Monoclinic YSc2In3TeS5 from first principles

This crystal was built from ScInSe2 (R-3m; itself a constructed crystal) by replacing 33.3% of the Sc by Y in an ordered pattern, then replacing Se by Te, then replacing 83.3% of the Te by S in an ordered pattern.

How was it computed?
Structure relaxed by r2SCAN in our DFT code. Relaxed separately: the hybrid HSE06 (our DFT code) and PBEsol (our DFT code).

Computing times, on virtual CPUs of a shared AMD EPYC server
Method | k-points | One run
r2SCAN (our DFT code) | 4×4×4 | 74 s on 1 CPU
PBEsol (our DFT code) | 4×4×4 | 41 s on 1 CPU
HLE17 (VASP) | 4×4×4 | not given
HSE06 (our DFT code) | 3×3×3 | 64 s on 2 CPUs
One run is the wall time to compute the 12-atom cell from scratch, at fixed geometry with those k-points, plus any analysis of its bands, orbitals and charges, which differs between methods. Semilocal runs correct the energies, forces and stresses of HSE06 (our DFT code) for a coarse k-mesh, and a single run's time leaves them out.

An atom moved by 0.8 Å as the cell relaxed, so its bonds may not be those that it was built with. Spin-orbit coupling is left out of the properties listed below, though the crystal holds Te. The formation energy's elemental references include the S8 molecule. The HSE06 k-mesh is coarse, which can put its gap about 0.1 eV off.

Where are the atoms?
The crystal is monoclinic, Cm (No. 8), with a = 6.661 Å, b = 11.682 Å, c = 8.936 Å, β = 111.5°. Its sites are Y 2a (0.994, 0, 0.997); Sc 4b (0.486, 0.1729, 0.011); S 4b (0.391, 0.3343, 0.171), 2a (0.425, 0, 0.168), 4b (0.076, 0.1772, 0.832); Te 2a (0.514, 0, 0.756); In 2a (0.855, 0, 0.392), 4b (0.153, 0.3047, 0.580).

What is known of its stability?
At 0 K, r2SCAN finds no imaginary vibration at the zone centre.

What does the calculation predict?
Property | r2SCAN | HSE06 | PBEsol
Band gap (eV) | 1.55 | 1.96 | 0.99
Formation energy (eV/atom) | −1.496 | −1.442 | −1.293
Volume per atom (Å³) | 26.95 | 27.33 | 24.71
Bulk modulus (GPa) | n/a | n/a | 26
Harmonic-mean electron mass (m_e) | 0.719 | 0.690 | 0.732
Harmonic-mean hole mass (m_e) | 0.60 | n/a | n/a

In r2SCAN the gap is indirect; the valence edge is mainly In s and S p; the conduction edge is mainly In p and Sc d.